Relaxed point defects in Nb3GaSi5 (P3121)

Each is one defect in a periodic cell, named by the atoms that it adds and removes. Nearby atoms may have rearranged, and its site needn't be the most stable one. Unless it was free, the lattice is the bulk crystal's, which may come from another functional.

One Nb vacancy (Ga9Nb26Si45), relaxed in r2SCAN:
80
Lattice="8.3508 0 -6.6445 -4.1754 7.232 -6.6445 4.1754 7.232 6.6445" pbc="T T T"
Nb 2.851 7.25 -11.078
Ga 6.278 3.578 -8.865
Si 2.116 5.978 -8.872
Nb 4.847 6.072 -8.857
Si 6.302 8.386 -8.85
Si 3.448 8.51 -8.864
Nb 4.906 10.844 -8.882
Si 6.28 1.245 -6.655
Nb 0.671 6.03 -6.695
Si -2.059 6.08 -6.653
Si 3.464 10.766 -6.667
Ga 2.095 3.62 -6.648
Nb 4.872 3.587 -6.619
Si 7.623 3.676 -6.589
Si 6.324 5.939 -6.584
Si 3.457 5.955 -6.64
Si -0.742 8.399 -6.634
Nb 4.851 8.357 -6.645
Si 7.598 8.377 -6.625
Si 2.109 8.497 -6.639
Ga 6.273 10.858 -6.63
Si 7.614 13.185 -6.645
Si 5.58 2.332 -4.461
Nb -1.387 4.797 -4.483
Nb 2.808 12.037 -4.462
Nb 2.779 2.429 -4.386
Si 8.318 2.443 -4.423
Si 4.11 4.816 -4.424
Si 1.466 4.851 -4.443
Ga 8.298 7.123 -4.43
Si -2.714 7.244 -4.422
Ga -0.017 7.226 -4.432
Nb 2.836 7.237 -4.435
Si 5.601 7.243 -4.405
Si 1.453 9.616 -4.43
Si 4.138 9.645 -4.444
Nb 6.974 9.627 -4.382
Nb -1.375 9.657 -4.395
Si 8.313 12.041 -4.418
Si 5.636 12.088 -4.44
Ga 6.333 3.717 -2.398
Nb 0.696 3.631 -2.258
Nb 4.876 10.883 -2.26
Si 2.11 1.176 -2.204
Nb 4.863 1.262 -2.185
Si 3.489 3.706 -2.222
Si 2.095 5.978 -2.24
Si 7.58 5.98 -2.204
Si 10.44 5.968 -2.23
Si -0.77 6.066 -2.228
Nb 4.827 6.103 -2.193
Nb 0.674 8.426 -2.174
Si 6.289 8.396 -2.203
Nb 9.012 8.397 -2.195
Si 3.438 8.514 -2.222
Ga 2.09 10.836 -2.216
Si -0.7 10.911 -2.201
Si 7.649 10.927 -2.211
Si 3.419 13.319 -2.227
Nb 0.701 6.041 -0.072
Nb 0.658 1.189 0.014
Ga 2.088 3.632 -0.002
Nb 4.904 3.599 0.012
Si 3.446 5.962 0.007
Nb 9.028 6.02 -0.025
Si 6.303 6.059 -0.001
Nb 4.841 8.376 -0.003
Si 7.6 8.389 0.014
Si 2.1 8.478 0.014
Nb 0.713 10.838 0.044
Si 3.472 10.773 -0.018
Si 4.116 4.806 2.217
Si 1.487 4.85 2.197
Nb 2.843 7.227 2.219
Si 5.643 7.232 2.22
Ga 8.335 7.24 2.221
Si 1.446 9.592 2.222
Si 4.124 9.648 2.206
Nb 4.849 6.082 4.434
Si 3.452 8.509 4.426

One Ga vacancy (Ga8Nb27Si45), relaxed in r2SCAN:
80
Lattice="8.3508 0 -6.6445 -4.1754 7.232 -6.6445 4.1754 7.232 6.6445" pbc="T T T"
Nb 2.864 7.23 -11.067
Ga 6.273 3.621 -8.855
Nb 4.823 6.088 -8.862
Si 6.307 8.379 -8.88
Si 3.433 8.508 -8.851
Si 2.083 5.998 -8.842
Si 7.651 3.535 -6.655
Si 6.307 6.049 -6.678
Si 3.473 10.77 -6.656
Si 6.275 1.244 -6.632
Ga 2.078 3.643 -6.624
Nb 4.875 3.585 -6.601
Nb 0.647 6.036 -6.645
Si 3.441 5.957 -6.64
Si -2.046 6.078 -6.622
Si -0.738 8.385 -6.608
Nb 4.842 8.372 -6.646
Si 7.602 8.386 -6.644
Si 2.073 8.45 -6.619
Ga 6.268 10.85 -6.645
Si 7.614 13.188 -6.64
Nb -1.355 4.803 -4.469
Nb 6.99 4.803 -4.475
Nb 2.801 12.03 -4.472
Nb 2.802 2.434 -4.38
Si 5.645 2.38 -4.419
Si 8.314 2.411 -4.435
Si 4.124 4.813 -4.422
Si 1.419 4.928 -4.411
Si -2.647 7.229 -4.428
Nb 2.884 7.234 -4.431
Si 5.658 7.229 -4.435
Ga 8.349 7.234 -4.429
Si 1.421 9.54 -4.446
Nb -1.352 9.655 -4.387
Si 4.128 9.656 -4.44
Nb 6.986 9.662 -4.391
Si 8.314 12.046 -4.42
Si 5.644 12.083 -4.439
Nb 0.709 3.633 -2.254
Nb 9.056 3.636 -2.256
Si -0.741 6.079 -2.25
Nb 4.875 10.884 -2.25
Si 2.132 1.18 -2.177
Nb 4.841 1.225 -2.18
Ga 6.268 3.613 -2.219
Si 3.475 3.696 -2.201
Si 2.072 6.015 -2.241
Si 10.456 5.985 -2.224
Nb 4.838 6.093 -2.218
Si 7.595 6.074 -2.228
Nb 0.65 8.426 -2.212
Si 6.291 8.409 -2.21
Si 3.442 8.507 -2.218
Nb 9.023 8.452 -2.175
Ga 2.084 10.822 -2.23
Si -0.707 10.931 -2.201
Si 7.64 10.927 -2.2
Si 3.423 13.304 -2.214
Nb 0.653 1.142 0.006
Ga 2.098 3.61 -0.001
Nb 4.885 3.599 0.036
Nb 0.671 6.006 -0.032
Si 3.436 5.956 -0.006
Nb 9.02 6.017 -0.041
Si 6.293 6.062 -0.007
Nb 4.833 8.377 -0.004
Si 7.588 8.394 0.014
Si 2.086 8.468 -0.015
Nb 0.703 10.82 0.038
Si 3.46 10.764 -0.017
Si 1.483 4.835 2.202
Si 4.141 4.805 2.226
Nb 2.85 7.231 2.21
Si 5.641 7.236 2.22
Ga 8.34 7.23 2.215
Si 1.482 9.625 2.229
Si 4.137 9.66 2.202
Nb 4.841 6.085 4.44
Si 3.44 8.505 4.426

One Si vacancy (Ga9Nb27Si44), relaxed in r2SCAN:
80
Lattice="8.3508 0 -6.6445 -4.1754 7.232 -6.6445 4.1754 7.232 6.6445" pbc="T T T"
Nb 2.798 7.233 -11.071
Ga 6.278 3.6 -8.862
Si 2.103 5.97 -8.866
Si 3.478 8.473 -8.875
Nb 4.855 6.079 -8.846
Nb 0.666 8.427 -8.802
Si 6.271 8.432 -8.822
Nb 0.675 6.019 -6.677
Si 3.445 5.971 -6.652
Si 6.292 6.067 -6.651
Si 7.577 8.401 -6.65
Si 6.281 1.26 -6.635
Si 7.653 3.527 -6.643
Ga 2.1 3.623 -6.648
Nb 4.887 3.61 -6.609
Si -0.783 8.39 -6.584
Nb 4.835 8.392 -6.623
Si 2.108 8.488 -6.635
Si 3.474 10.778 -6.65
Ga 6.266 10.869 -6.64
Si 7.659 13.225 -6.624
Nb -1.374 4.763 -4.491
Nb 6.976 4.797 -4.466
Nb 2.789 12.033 -4.469
Si 8.356 2.348 -4.424
Nb 2.79 2.43 -4.386
Si 5.637 2.383 -4.412
Si 1.459 4.846 -4.44
Si 4.131 4.807 -4.418
Ga -0.033 7.23 -4.433
Nb 2.848 7.229 -4.433
Si 5.647 7.23 -4.424
Ga 8.342 7.232 -4.434
Si 1.458 9.608 -4.422
Nb -1.377 9.695 -4.372
Si 4.126 9.658 -4.431
Nb 6.978 9.668 -4.395
Si 5.645 12.084 -4.442
Si 8.356 12.12 -4.433
Nb 0.708 3.627 -2.25
Nb 9.049 3.648 -2.253
Si -0.787 6.067 -2.277
Nb 4.885 10.862 -2.259
Si 2.117 1.159 -2.203
Ga 6.269 3.598 -2.217
Si 3.471 3.685 -2.2
Si 2.102 5.976 -2.234
Si 10.456 5.983 -2.219
Nb 4.84 6.079 -2.215
Si 7.594 6.073 -2.226
Nb 0.67 8.44 -2.183
Si 6.299 8.407 -2.208
Nb 9.029 8.433 -2.171
Si 3.441 8.5 -2.218
Ga 2.089 10.834 -2.218
Si -0.703 10.922 -2.189
Si 7.66 10.937 -2.22
Si 3.406 13.291 -2.21
Nb 0.663 6.032 -0.066
Nb 0.681 1.154 -0.008
Ga 2.096 3.638 0.005
Nb 4.879 3.592 0.039
Si 3.436 5.963 -0.004
Nb 9.028 6.037 -0.037
Si 6.298 6.061 -0.01
Nb 4.84 8.382 -0.003
Si 7.595 8.396 0.014
Si 2.1 8.48 0.01
Nb 0.701 10.819 0.044
Si 3.474 10.771 -0.03
Si 2.097 13.266 -0.038
Si 1.45 4.85 2.198
Si 4.108 4.799 2.222
Nb 2.847 7.231 2.217
Si 5.649 7.234 2.209
Ga 8.328 7.232 2.221
Si 1.458 9.617 2.231
Si 4.114 9.659 2.196
Nb 4.834 6.074 4.407
Si 3.447 8.491 4.442
